Relaxed structures from a DFT study of F on C's site at the Si core of the basal 90° Shockley partial in SiC (P63mc)

They can include metastable forms and reference structures, such as a clean host or a free molecule. Learned potentials proposed many of the starting structures, and made any amorphous part.

The defect in the dipole's cell (C447FSi448, charge +2, net moment 1 μB), relaxed in r2SCAN:
896
Lattice="19.5527 -20.1928 -1.5565 17.7566 20.1928 1.5522 0 0 12.3107" pbc="T T T"
Si 8.972 -2.386 -0.185
C 8.887 -5.505 -0.063
C 17.59 -17.957 -0.006
Si 19.386 -17.336 -0.004
C 19.463 -15.445 -0.007
Si 15.961 -14.774 -0.005
Si 21.253 -14.822 -0.01
C 15.978 -12.892 -0.008
C 21.287 -12.921 -0.014
Si 14.212 -12.264 -0.008
Si 19.518 -12.285 -0.011
Si 24.855 -12.314 -0.023
C 14.206 -10.396 -0.011
C 19.52 -10.394 -0.013
C 24.864 -10.401 -0.019
Si 12.429 -9.785 -0.012
Si 17.743 -9.761 -0.011
Si 23.079 -9.765 -0.016
Si 28.432 -9.766 -0.022
C 12.409 -7.915 -0.018
C 17.716 -7.871 -0.012
C 23.065 -7.855 -0.016
C 28.437 -7.83 -0.019
Si 8.881 -7.353 -0.034
Si 14.168 -7.279 -0.012
Si 19.483 -7.243 -0.013
Si 24.842 -7.223 -0.02
Si 30.227 -7.202 -0.02
C 14.126 -5.404 -0.01
C 19.429 -5.353 -0.013
C 24.803 -5.312 -0.021
C 30.242 -5.263 -0.021
Si 10.641 -4.886 -0.019
Si 5.408 -4.814 -0.021
Si 15.868 -4.746 -0.009
Si 21.189 -4.713 -0.018
Si 26.582 -4.689 -0.023
Si 32.07 -4.677 -0.013
C 10.65 -3.056 -0.01
C 5.489 -2.928 -0.018
C 15.769 -2.856 -0.003
C 21.076 -2.816 -0.021
C 26.49 -2.765 -0.017
C 32.129 -2.759 -0.01
Si 13.983 -2.252 0.001
Si 3.79 -2.239 0.012
Si 19.254 -2.2 -0.012
Si 24.599 -2.149 -0.022
Si 30.336 -2.089 -0.029
C 13.783 -0.365 0.025
C 19.054 -0.315 -0.007
C 36.01 -0.299 0.004
C 4.057 -0.347 0.074
Si 5.936 0.242 0.124
Si 11.989 0.23 0.069
Si 27.17 0.4 0.208
Si 9.405 0.204 1.201
C 8.07 -3.029 1.362
Si 25.102 0.482 1.435
C 8.97 2.096 1.412
C 20.24 -17.977 1.538
Si 16.758 -17.306 1.536
C 22.126 -15.465 1.53
C 16.819 -15.421 1.534
Si 23.926 -14.852 1.521
Si 18.599 -14.8 1.531
C 13.332 -12.869 1.534
C 18.629 -12.907 1.528
C 23.956 -12.94 1.519
Si 16.865 -12.27 1.53
Si 22.182 -12.297 1.525
C 11.549 -10.408 1.528
C 16.861 -10.391 1.528
C 22.189 -10.397 1.525
C 27.539 -10.407 1.517
Si 9.772 -9.806 1.525
Si 15.085 -9.77 1.528
Si 20.407 -9.763 1.526
Si 25.758 -9.763 1.519
C 9.762 -7.944 1.512
C 15.06 -7.89 1.526
C 20.385 -7.864 1.526
C 25.755 -7.836 1.52
Si 11.526 -7.322 1.526
Si 16.82 -7.254 1.528
Si 22.158 -7.234 1.523
Si 27.54 -7.202 1.522
C 6.255 -5.458 1.516
C 11.505 -5.463 1.529
C 16.767 -5.37 1.529
C 22.108 -5.337 1.523
C 27.533 -5.263 1.523
Si 8.027 -4.877 1.457
Si 13.237 -4.784 1.528
Si 18.519 -4.727 1.527
Si 23.874 -4.693 1.52
Si 29.353 -4.644 1.524
C 2.887 -2.872 1.543
C 13.164 -2.895 1.539
C 18.407 -2.834 1.529
C 23.761 -2.794 1.518
C 29.367 -2.669 1.526
Si 6.372 -2.359 1.526
Si 11.393 -2.31 1.525
Si 27.491 -2.293 1.469
Si 16.602 -2.216 1.538
Si 21.919 -2.184 1.523
Si 33.108 -2.164 1.53
C 21.696 -0.3 1.523
C 33.357 -0.267 1.52
Si 19.888 0.327 1.534
Si 35.177 0.347 1.534
C 14.383 2.18 1.548
C 19.73 2.218 1.539
Si 5.189 2.796 1.545
Si 10.754 2.758 1.514
Si 16.153 2.823 1.543
Si 21.471 2.863 1.537
C 5.253 4.697 1.535
C 10.69 4.662 1.528
C 16.069 4.714 1.54
C 21.401 4.744 1.544
Si 7.061 5.306 1.506
Si 12.471 5.317 1.537
Si 17.838 5.356 1.541
C 7.08 7.23 1.523
C 12.445 7.23 1.538
C 17.799 7.251 1.542
C 23.122 7.273 1.548
C 28.429 7.318 1.548
Si 10.656 7.854 1.534
Si 16.013 7.872 1.541
Si 21.343 7.884 1.544
C 10.657 9.777 1.537
C 16.006 9.768 1.542
C 21.33 9.761 1.543
C 26.644 9.772 1.54
Si 14.229 10.405 1.541
Si 19.558 10.395 1.543
Si 24.867 10.381 1.541
C 24.865 12.247 1.536
C 14.248 12.316 1.544
C 19.571 12.286 1.544
Si 16.039 12.932 1.545
Si 21.347 12.897 1.542
C 16.09 14.829 1.549
C 21.388 14.779 1.543
C 11.154 -0.42 1.591
C 1.347 -0.316 1.555
C 16.39 -0.33 1.555
Si 3.158 0.303 1.57
Si 14.567 0.286 1.58
Si 30.142 0.549 1.58
C 3.359 2.194 1.553
C 24.956 2.332 1.553
C 30.123 2.36 1.581
Si 26.698 2.942 1.612
Si 31.913 2.946 1.56
C 26.686 4.803 1.578
C 31.939 4.808 1.553
Si 23.15 5.396 1.551
Si 28.434 5.459 1.555
Si 26.654 7.915 1.55
Si 17.891 15.45 1.55
C 17.999 17.348 1.558
Si 16.254 17.998 1.556
C 6.745 -0.524 1.759
F 28.434 0.061 2.211
C 8.277 -0.527 2.471
Si 8.806 -2.358 2.905
Si 8.88 -7.34 3.046
C 8.876 -5.481 3.02
Si 10.615 -4.83 3.049
C 26.542 -2.67 3.043
Si 24.642 -2.135 3.035
C 24.405 -0.255 3.006
Si 22.538 0.357 3.045
Si 7.946 2.718 2.971
C 7.958 4.643 3.024
C 17.59 -17.958 3.076
Si 19.384 -17.335 3.076
C 19.461 -15.444 3.071
Si 15.97 -14.764 3.075
Si 21.251 -14.821 3.068
C 15.984 -12.886 3.071
C 21.286 -12.92 3.064
Si 14.216 -12.264 3.074
Si 19.516 -12.284 3.068
Si 24.857 -12.315 3.055
C 14.208 -10.397 3.07
C 19.52 -10.394 3.066
C 24.866 -10.4 3.059
Si 12.432 -9.789 3.067
Si 17.742 -9.762 3.068
Si 23.082 -9.761 3.062
Si 28.432 -9.763 3.058
C 12.415 -7.924 3.06
C 17.716 -7.872 3.067
C 23.071 -7.848 3.062
C 28.437 -7.825 3.062
Si 14.17 -7.28 3.063
Si 19.483 -7.243 3.066
Si 24.85 -7.212 3.06
Si 30.228 -7.2 3.065
C 14.129 -5.404 3.063
C 19.428 -5.353 3.066
C 24.819 -5.292 3.058
C 30.245 -5.261 3.069
Si 5.408 -4.819 3.065
Si 15.868 -4.744 3.068
Si 21.188 -4.714 3.063
Si 32.08 -4.685 3.069
Si 26.6 -4.647 3.062
C 5.495 -2.942 3.073
C 10.573 -2.936 3.055
C 15.766 -2.852 3.074
C 21.072 -2.82 3.062
C 32.154 -2.781 3.074
Si 3.785 -2.249 3.082
Si 13.974 -2.246 3.083
Si 19.252 -2.201 3.068
Si 30.388 -2.088 3.08
C 3.974 -0.35 3.112
C 13.697 -0.364 3.137
C 19.045 -0.316 3.067
C 36.004 -0.297 3.083
C 30.829 -0.208 3.068
Si 5.768 0.24 3.147
Si 0.514 0.324 3.098
Si 17.242 0.312 3.082
Si 32.607 0.386 3.085
C 6.072 2.131 3.068
C 11.664 2.122 3.084
C 17.072 2.205 3.079
C 22.365 2.24 3.076
C 32.734 2.276 3.093
Si 2.498 2.832 3.095
Si 13.453 2.784 3.087
Si 18.824 2.844 3.076
Si 24.082 2.915 3.096
Si 29.321 3.049 3.131
C 13.379 4.684 3.078
C 18.744 4.73 3.079
C 24.042 4.783 3.096
C 29.316 4.875 3.099
Si 9.762 5.279 3.062
Si 15.158 5.337 3.08
Si 20.501 5.373 3.081
Si 25.789 5.436 3.105
Si 31.09 5.462 3.095
C 9.76 7.211 3.072
C 15.123 7.242 3.08
C 20.465 7.259 3.082
C 25.776 7.299 3.09
Si 7.98 7.86 3.066
Si 13.334 7.863 3.079
Si 18.683 7.878 3.081
Si 23.996 7.899 3.085
Si 29.314 7.927 3.087
C 13.33 9.773 3.08
C 18.672 9.765 3.081
C 23.985 9.764 3.08
Si 11.552 10.422 3.076
Si 16.899 10.4 3.081
Si 22.211 10.388 3.081
C 16.917 12.3 3.083
C 22.216 12.267 3.08
C 11.563 12.354 3.078
Si 18.7 12.918 3.083
Si 23.989 12.867 3.074
Si 13.364 12.957 3.08
C 18.751 14.809 3.087
C 13.401 14.866 3.082
Si 20.539 15.426 3.085
Si 15.219 15.472 3.087
C 15.315 17.375 3.091
Si 18.912 17.98 3.097
Si 11.819 0.221 3.186
C 27.569 2.389 3.194
Si 27.969 0.732 3.822
Si 8.34 0.213 4.293
C 8.056 -3.008 4.496
C 8.799 2.082 4.502
C 20.239 -17.977 4.613
C 22.125 -15.463 4.605
C 16.816 -15.427 4.613
Si 23.926 -14.85 4.596
Si 18.597 -14.803 4.612
C 13.327 -12.881 4.612
C 18.628 -12.909 4.608
C 23.956 -12.939 4.595
Si 16.864 -12.272 4.611
Si 22.182 -12.296 4.601
C 11.55 -10.406 4.607
C 16.86 -10.392 4.608
C 22.19 -10.395 4.602
C 27.538 -10.408 4.593
Si 9.772 -9.807 4.601
Si 15.085 -9.768 4.608
Si 20.408 -9.761 4.604
Si 25.759 -9.759 4.597
C 9.763 -7.946 4.585
C 15.059 -7.887 4.605
C 20.388 -7.861 4.604
C 25.757 -7.831 4.599
Si 11.525 -7.32 4.59
Si 16.819 -7.253 4.606
Si 22.163 -7.229 4.602
Si 27.539 -7.186 4.602
C 6.255 -5.464 4.598
C 11.504 -5.457 4.582
C 16.766 -5.369 4.606
C 22.117 -5.329 4.601
C 27.527 -5.236 4.607
Si 8.018 -4.868 4.556
Si 13.243 -4.796 4.602
Si 18.518 -4.727 4.605
Si 23.888 -4.679 4.6
Si 29.333 -4.601 4.604
C 2.889 -2.866 4.622
C 13.178 -2.916 4.611
C 18.405 -2.834 4.607
C 23.796 -2.775 4.589
C 29.33 -2.606 4.605
Si 11.412 -2.363 4.625
Si 6.375 -2.3 4.609
Si 16.604 -2.216 4.613
Si 21.932 -2.179 4.595
Si 33.127 -2.169 4.613
C 1.362 -0.316 4.646
C 16.403 -0.33 4.62
C 21.689 -0.297 4.574
C 33.377 -0.275 4.628
Si 14.592 0.289 4.638
Si 19.883 0.328 4.597
Si 35.182 0.345 4.629
Si 25.099 0.389 4.601
Si 30.075 0.584 4.587
C 3.373 2.189 4.637
C 14.399 2.182 4.621
C 19.724 2.219 4.612
C 24.968 2.283 4.633
Si 10.685 2.685 4.597
Si 5.209 2.781 4.628
Si 16.161 2.826 4.618
Si 21.463 2.865 4.614
Si 31.937 2.971 4.641
C 10.657 4.622 4.608
C 5.261 4.687 4.615
C 16.074 4.716 4.617
C 21.399 4.747 4.619
C 31.96 4.831 4.63
Si 7.068 5.293 4.586
Si 12.454 5.297 4.614
Si 17.841 5.358 4.618
Si 23.144 5.411 4.625
Si 28.433 5.467 4.646
C 7.082 7.222 4.601
C 12.437 7.219 4.615
C 17.801 7.252 4.619
C 23.12 7.283 4.623
C 28.43 7.324 4.63
Si 10.654 7.855 4.611
Si 16.014 7.872 4.618
Si 21.341 7.888 4.621
Si 26.652 7.916 4.629
C 10.657 9.778 4.613
C 16.006 9.769 4.619
C 21.328 9.764 4.62
C 26.643 9.772 4.617
Si 14.229 10.408 4.617
Si 19.557 10.396 4.62
Si 24.867 10.384 4.618
C 14.247 12.319 4.618
C 19.57 12.286 4.622
C 24.865 12.252 4.613
Si 16.04 12.933 4.621
Si 21.346 12.896 4.62
C 16.091 14.83 4.623
C 21.387 14.777 4.622
Si 17.891 15.452 4.626
C 17.999 17.351 4.634
Si 16.253 17.998 4.632
Si 27.387 -2.073 4.65
C 6.594 -0.403 4.689
Si 3.185 0.298 4.67
C 30.189 2.431 4.653
Si 26.659 3.01 4.702
C 26.669 4.848 4.659
C 11.023 -0.533 4.835
C 26.871 -0.247 4.821
C 9.482 -0.555 5.513
Si 8.972 -2.386 5.97
C 19.463 -15.446 6.149
Si 21.252 -14.822 6.146
C 15.974 -12.899 6.147
C 21.287 -12.92 6.142
Si 14.211 -12.266 6.149
Si 19.517 -12.285 6.145
Si 24.855 -12.313 6.132
C 14.205 -10.397 6.146
C 19.521 -10.394 6.143
C 24.865 -10.399 6.136
Si 12.429 -9.785 6.145
Si 17.743 -9.762 6.145
Si 23.082 -9.76 6.14
Si 28.433 -9.764 6.132
C 12.409 -7.914 6.138
C 17.717 -7.871 6.144
C 23.072 -7.847 6.14
C 28.439 -7.83 6.134
Si 8.88 -7.353 6.122
Si 14.167 -7.279 6.144
Si 19.484 -7.242 6.143
Si 24.852 -7.207 6.139
Si 30.231 -7.206 6.13
C 8.887 -5.505 6.093
C 14.125 -5.403 6.145
C 19.429 -5.351 6.143
C 24.822 -5.291 6.14
C 30.255 -5.281 6.125
Si 10.641 -4.886 6.136
Si 5.407 -4.814 6.135
Si 15.868 -4.746 6.146
Si 21.19 -4.711 6.139
Si 32.081 -4.688 6.141
C 10.65 -3.056 6.146
C 5.489 -2.928 6.137
C 21.075 -2.815 6.135
C 32.164 -2.78 6.141
Si 19.254 -2.199 6.144
Si 30.387 -2.107 6.137
C 19.051 -0.313 6.147
C 24.227 -0.266 6.097
C 30.701 -0.216 6.131
Si 22.477 0.348 6.124
C 11.691 2.123 6.14
C 22.348 2.242 6.149
Si 7.957 2.722 6.09
C 7.961 4.646 6.124
Si 9.762 5.283 6.142
C 9.761 7.213 6.149
Si 7.98 7.861 6.142
C 17.593 -17.961 6.153
Si 19.385 -17.338 6.153
Si 15.951 -14.786 6.15
Si 26.608 -4.628 6.17
C 15.769 -2.855 6.152
C 26.558 -2.69 6.212
Si 13.983 -2.252 6.156
Si 3.79 -2.239 6.168
Si 24.628 -2.125 6.153
C 13.784 -0.364 6.181
C 4.055 -0.347 6.229
C 36.017 -0.301 6.161
Si 11.989 0.23 6.225
Si 0.509 0.325 6.174
Si 17.235 0.313 6.162
Si 32.543 0.381 6.158
C 6.103 2.14 6.184
C 17.069 2.205 6.159
C 27.528 2.347 6.228
C 32.723 2.266 6.173
Si 2.495 2.835 6.17
Si 13.466 2.796 6.151
Si 18.824 2.842 6.156
Si 24.061 2.935 6.156
Si 34.506 2.879 6.171
Si 29.285 2.97 6.201
C 13.384 4.691 6.153
C 18.744 4.728 6.157
C 24.033 4.799 6.16
C 29.3 4.832 6.181
Si 15.161 5.34 6.155
Si 20.502 5.372 6.16
Si 31.075 5.441 6.171
Si 25.78 5.452 6.19
C 15.125 7.243 6.156
C 20.466 7.259 6.16
C 25.771 7.311 6.173
Si 13.335 7.862 6.153
Si 18.684 7.878 6.159
Si 23.993 7.903 6.165
Si 29.314 7.93 6.167
C 13.333 9.771 6.154
C 18.672 9.765 6.159
C 23.983 9.767 6.158
Si 11.554 10.417 6.152
Si 16.898 10.4 6.158
Si 22.21 10.389 6.159
C 11.569 12.343 6.152
C 16.916 12.301 6.16
C 22.215 12.267 6.158
Si 18.699 12.918 6.161
Si 23.989 12.864 6.154
Si 13.367 12.953 6.158
C 18.75 14.81 6.164
C 13.409 14.858 6.16
Si 20.539 15.429 6.164
Si 15.223 15.468 6.164
C 15.328 17.369 6.169
Si 18.914 17.98 6.177
Si 5.935 0.242 6.279
Si 27.156 0.533 6.563
Si 9.405 0.204 7.356
C 8.07 -3.029 7.518
Si 8.027 -4.878 7.613
Si 25.055 0.53 7.558
C 8.97 2.096 7.568
C 20.24 -17.979 7.695
C 22.126 -15.466 7.686
C 16.813 -15.428 7.688
Si 23.926 -14.852 7.676
Si 18.594 -14.803 7.686
C 13.329 -12.878 7.688
C 18.626 -12.91 7.683
C 23.956 -12.94 7.674
Si 16.862 -12.275 7.684
Si 22.182 -12.297 7.679
C 11.549 -10.41 7.685
C 16.86 -10.395 7.683
C 22.19 -10.396 7.679
C 27.54 -10.409 7.671
Si 9.772 -9.807 7.682
Si 15.085 -9.771 7.684
Si 20.407 -9.763 7.681
Si 25.759 -9.761 7.674
C 9.763 -7.944 7.668
C 15.06 -7.89 7.681
C 20.387 -7.863 7.681
C 25.759 -7.836 7.675
Si 11.526 -7.323 7.682
Si 16.82 -7.254 7.683
Si 22.16 -7.231 7.679
Si 27.545 -7.198 7.676
C 6.254 -5.458 7.672
C 11.505 -5.463 7.684
C 16.766 -5.37 7.684
C 22.11 -5.335 7.678
C 27.553 -5.274 7.68
Si 13.237 -4.784 7.684
Si 18.518 -4.726 7.682
Si 23.879 -4.687 7.674
Si 29.38 -4.661 7.679
C 2.886 -2.872 7.699
C 13.164 -2.895 7.695
C 18.405 -2.833 7.684
C 23.763 -2.791 7.671
C 29.453 -2.758 7.683
Si 6.371 -2.359 7.682
Si 11.393 -2.31 7.68
Si 16.602 -2.215 7.693
Si 21.922 -2.18 7.677
Si 33.122 -2.172 7.69
Si 27.658 -2.107 7.733
C 11.154 -0.42 7.746
C 1.346 -0.317 7.713
C 16.391 -0.329 7.711
C 21.681 -0.297 7.676
C 33.377 -0.278 7.683
Si 3.157 0.302 7.727
Si 14.567 0.287 7.736
Si 19.882 0.328 7.689
Si 35.179 0.342 7.695
Si 29.948 0.403 7.701
C 3.359 2.194 7.709
C 14.384 2.18 7.703
C 19.726 2.219 7.694
C 30.097 2.293 7.727
C 24.916 2.381 7.704
Si 5.188 2.796 7.7
Si 10.755 2.758 7.669
Si 16.154 2.823 7.699
Si 21.466 2.865 7.693
Si 31.876 2.906 7.711
C 5.253 4.697 7.69
C 10.69 4.662 7.684
C 16.07 4.714 7.696
C 21.4 4.746 7.7
C 26.672 4.843 7.733
C 31.929 4.786 7.706
Si 7.061 5.307 7.662
Si 12.471 5.317 7.692
Si 17.839 5.356 7.697
Si 23.147 5.403 7.708
Si 28.43 5.468 7.714
C 7.08 7.23 7.678
C 12.445 7.23 7.693
C 17.8 7.251 7.697
C 23.122 7.278 7.705
C 28.428 7.326 7.704
Si 10.657 7.854 7.689
Si 16.014 7.872 7.696
Si 21.342 7.886 7.7
Si 26.652 7.918 7.71
C 10.658 9.777 7.691
C 16.006 9.768 7.697
C 21.329 9.762 7.698
C 26.643 9.775 7.697
Si 14.229 10.405 7.695
Si 19.557 10.396 7.698
Si 24.866 10.382 7.697
C 24.864 12.248 7.691
C 14.247 12.315 7.697
C 19.57 12.287 7.699
Si 16.039 12.931 7.699
Si 21.346 12.897 7.698
C 16.091 14.827 7.703
C 21.387 14.779 7.699
Si 17.891 15.45 7.705
C 18.002 17.347 7.712
Si 16.258 17.996 7.711
Si 26.664 2.995 7.761
C 6.745 -0.524 7.914
C 28.177 -0.248 7.875
C 8.277 -0.527 8.626
Si 8.806 -2.358 9.061
C 24.378 -0.252 9.136
Si 7.946 2.719 9.126
C 17.582 -17.959 9.229
Si 19.38 -17.337 9.23
C 19.459 -15.446 9.225
Si 15.96 -14.772 9.227
Si 21.249 -14.822 9.222
C 15.98 -12.892 9.226
C 21.285 -12.92 9.218
Si 14.213 -12.27 9.227
Si 19.515 -12.285 9.221
Si 24.857 -12.316 9.21
C 14.207 -10.401 9.224
C 19.52 -10.395 9.22
C 24.866 -10.402 9.213
Si 12.432 -9.791 9.222
Si 17.742 -9.763 9.222
Si 23.082 -9.762 9.217
Si 28.433 -9.767 9.211
C 12.416 -7.925 9.216
C 17.716 -7.872 9.221
C 23.07 -7.85 9.217
C 28.44 -7.836 9.215
Si 8.88 -7.34 9.202
Si 14.17 -7.28 9.219
Si 19.482 -7.243 9.22
Si 24.85 -7.212 9.213
Si 30.231 -7.209 9.223
C 8.876 -5.481 9.176
C 14.128 -5.405 9.218
C 19.426 -5.353 9.22
C 24.821 -5.299 9.209
C 30.255 -5.285 9.232
Si 5.408 -4.82 9.221
Si 10.614 -4.83 9.204
Si 15.868 -4.744 9.223
Si 21.186 -4.714 9.216
Si 32.084 -4.695 9.227
Si 26.607 -4.643 9.199
C 5.494 -2.942 9.229
C 10.573 -2.936 9.211
C 15.766 -2.852 9.23
C 21.069 -2.819 9.214
C 32.175 -2.796 9.237
C 26.555 -2.713 9.182
Si 3.785 -2.249 9.238
Si 13.974 -2.246 9.238
Si 19.251 -2.2 9.223
Si 24.661 -2.136 9.175
Si 30.409 -2.111 9.224
C 19.047 -0.315 9.226
C 36.003 -0.3 9.245
C 30.82 -0.243 9.201
Si 17.243 0.313 9.239
Si 22.532 0.356 9.193
Si 32.57 0.371 9.223
C 6.073 2.131 9.223
C 11.664 2.122 9.24
C 17.073 2.205 9.236
C 22.357 2.241 9.234
C 32.721 2.261 9.243
Si 13.454 2.784 9.243
Si 18.825 2.844 9.233
Si 34.5 2.879 9.24
C 7.958 4.643 9.18
C 13.379 4.684 9.233
C 18.744 4.729 9.235
C 29.307 4.853 9.245
Si 9.762 5.279 9.218
Si 15.158 5.337 9.235
Si 20.502 5.372 9.239
Si 31.079 5.446 9.243
C 9.761 7.211 9.227
C 15.123 7.241 9.235
C 20.466 7.259 9.239
Si 7.98 7.86 9.22
Si 13.334 7.862 9.234
Si 18.684 7.878 9.237
Si 23.996 7.899 9.245
Si 29.313 7.924 9.243
C 13.332 9.772 9.235
C 18.672 9.765 9.237
C 23.984 9.763 9.237
Si 11.553 10.42 9.231
Si 16.898 10.4 9.236
Si 22.211 10.388 9.237
C 11.565 12.349 9.233
C 16.916 12.3 9.239
C 22.216 12.267 9.236
Si 18.699 12.918 9.239
Si 23.989 12.867 9.23
Si 13.365 12.953 9.236
C 18.75 14.808 9.243
C 13.406 14.857 9.238
Si 20.538 15.426 9.241
Si 15.222 15.468 9.242
C 15.326 17.368 9.248
C 3.974 -0.351 9.268
C 13.698 -0.364 9.293
Si 5.768 0.24 9.303
Si 11.819 0.221 9.341
Si 0.512 0.323 9.257
C 27.539 2.369 9.299
Si 2.497 2.831 9.251
Si 24.07 2.928 9.253
Si 29.287 3.009 9.254
C 24.036 4.793 9.259
Si 25.787 5.435 9.271
C 25.775 7.3 9.254
Si 18.911 17.979 9.253
Si 27.874 0.557 9.559
Si 8.34 0.213 10.448
Si 29.953 0.556 10.636
C 23.956 -12.939 10.749
C 27.539 -10.41 10.749
C 9.764 -7.947 10.74
Si 11.525 -7.32 10.745
Si 27.539 -7.199 10.75
C 11.504 -5.457 10.737
Si 8.019 -4.869 10.712
Si 23.883 -4.687 10.742
C 8.056 -3.008 10.651
C 23.785 -2.78 10.728
Si 21.93 -2.181 10.744
C 21.702 -0.298 10.737
Si 25.088 0.38 10.715
C 8.799 2.082 10.657
Si 7.068 5.293 10.741
C 20.237 -17.976 10.767
C 22.125 -15.464 10.76
C 16.813 -15.426 10.767
Si 23.925 -14.851 10.751
Si 18.596 -14.803 10.765
C 13.325 -12.886 10.767
C 18.627 -12.909 10.762
Si 16.863 -12.272 10.763
Si 22.181 -12.298 10.755
C 11.55 -10.411 10.761
C 16.86 -10.393 10.762
C 22.189 -10.397 10.755
Si 9.773 -9.808 10.756
Si 15.085 -9.768 10.761
Si 20.407 -9.763 10.758
Si 25.758 -9.763 10.751
C 15.059 -7.888 10.759
C 20.386 -7.862 10.758
C 25.755 -7.838 10.753
Si 16.819 -7.254 10.76
Si 22.16 -7.232 10.755
C 6.255 -5.465 10.753
C 16.766 -5.37 10.761
C 22.112 -5.333 10.753
C 27.527 -5.263 10.75
Si 13.243 -4.796 10.757
Si 18.517 -4.727 10.76
Si 29.328 -4.611 10.751
C 2.889 -2.866 10.779
C 13.178 -2.916 10.766
C 18.405 -2.834 10.762
C 29.313 -2.621 10.751
Si 11.412 -2.363 10.78
Si 6.376 -2.3 10.765
Si 16.604 -2.216 10.768
Si 33.117 -2.17 10.771
Si 27.359 -2.105 10.758
C 6.594 -0.404 10.844
C 1.362 -0.317 10.803
C 16.404 -0.33 10.776
C 26.843 -0.279 10.827
C 33.35 -0.275 10.782
Si 3.185 0.298 10.826
Si 14.592 0.289 10.794
Si 19.889 0.327 10.757
Si 35.168 0.345 10.784
C 3.373 2.188 10.793
C 14.399 2.182 10.776
C 19.726 2.218 10.772
C 24.968 2.269 10.781
C 30.154 2.394 10.783
Si 10.685 2.685 10.752
Si 5.209 2.781 10.784
Si 16.161 2.826 10.774
Si 21.466 2.862 10.772
Si 26.682 2.944 10.831
Si 31.907 2.95 10.777
C 10.658 4.622 10.763
C 5.261 4.687 10.77
C 16.074 4.716 10.773
C 21.4 4.745 10.778
C 26.677 4.805 10.818
C 31.948 4.815 10.781
Si 12.454 5.297 10.769
Si 17.841 5.357 10.774
Si 23.145 5.408 10.788
Si 28.432 5.448 10.793
C 7.083 7.222 10.756
C 12.438 7.219 10.77
C 17.801 7.252 10.775
C 23.119 7.28 10.784
C 28.429 7.311 10.784
Si 10.655 7.854 10.766
Si 16.014 7.872 10.774
Si 21.341 7.887 10.779
Si 26.654 7.911 10.788
C 10.659 9.776 10.769
C 16.006 9.769 10.775
C 21.329 9.763 10.776
C 26.644 9.768 10.775
Si 14.229 10.407 10.774
Si 19.557 10.395 10.776
Si 24.868 10.382 10.774
C 14.247 12.318 10.776
C 19.57 12.285 10.777
C 24.866 12.251 10.768
Si 16.039 12.932 10.778
Si 21.346 12.896 10.776
C 16.09 14.829 10.782
C 21.386 14.777 10.778
Si 17.891 15.451 10.783
C 17.999 17.351 10.792
Si 16.252 17.996 10.791
C 11.023 -0.533 10.99
C 9.482 -0.555 11.668
Si 7.957 2.722 12.245
C 24.273 -0.275 12.26
C 30.575 -0.189 12.284
Si 0.507 0.325 12.328
Si 17.236 0.312 12.318
Si 22.497 0.347 12.287
Si 32.526 0.4 12.298
C 6.103 2.14 12.339
C 11.69 2.123 12.295
C 17.07 2.204 12.316
C 22.362 2.237 12.309
C 32.71 2.275 12.323
Si 2.494 2.835 12.325
Si 13.466 2.796 12.306
Si 18.825 2.841 12.312
Si 24.082 2.914 12.311
Si 34.503 2.882 12.32
Si 29.289 2.952 12.326
C 7.961 4.646 12.279
C 13.384 4.691 12.309
C 18.744 4.728 12.314
C 24.041 4.781 12.322
C 29.299 4.814 12.332
Si 9.762 5.283 12.297
Si 15.161 5.34 12.31
Si 20.501 5.371 12.316
Si 25.792 5.425 12.345
Si 31.074 5.436 12.32
C 9.761 7.213 12.304
C 15.124 7.243 12.311
C 20.465 7.258 12.316
C 25.776 7.292 12.329
Si 7.98 7.859 12.298
Si 13.335 7.862 12.309
Si 18.683 7.878 12.315
Si 23.998 7.896 12.321
Si 29.313 7.924 12.319
C 13.332 9.771 12.311
C 18.672 9.765 12.315
C 23.986 9.762 12.314
Si 11.554 10.417 12.31
Si 16.898 10.4 12.314
Si 22.212 10.386 12.314
C 11.568 12.343 12.315
C 16.916 12.3 12.316
C 22.217 12.266 12.313
Si 18.699 12.918 12.317
Si 23.99 12.864 12.309
Si 13.366 12.953 12.318
C 18.75 14.81 12.32
C 13.407 14.859 12.324
Si 20.539 15.429 12.319
Si 15.221 15.47 12.323
C 15.322 17.371 12.331
Si 18.914 17.98 12.334
C 27.555 2.256 12.396
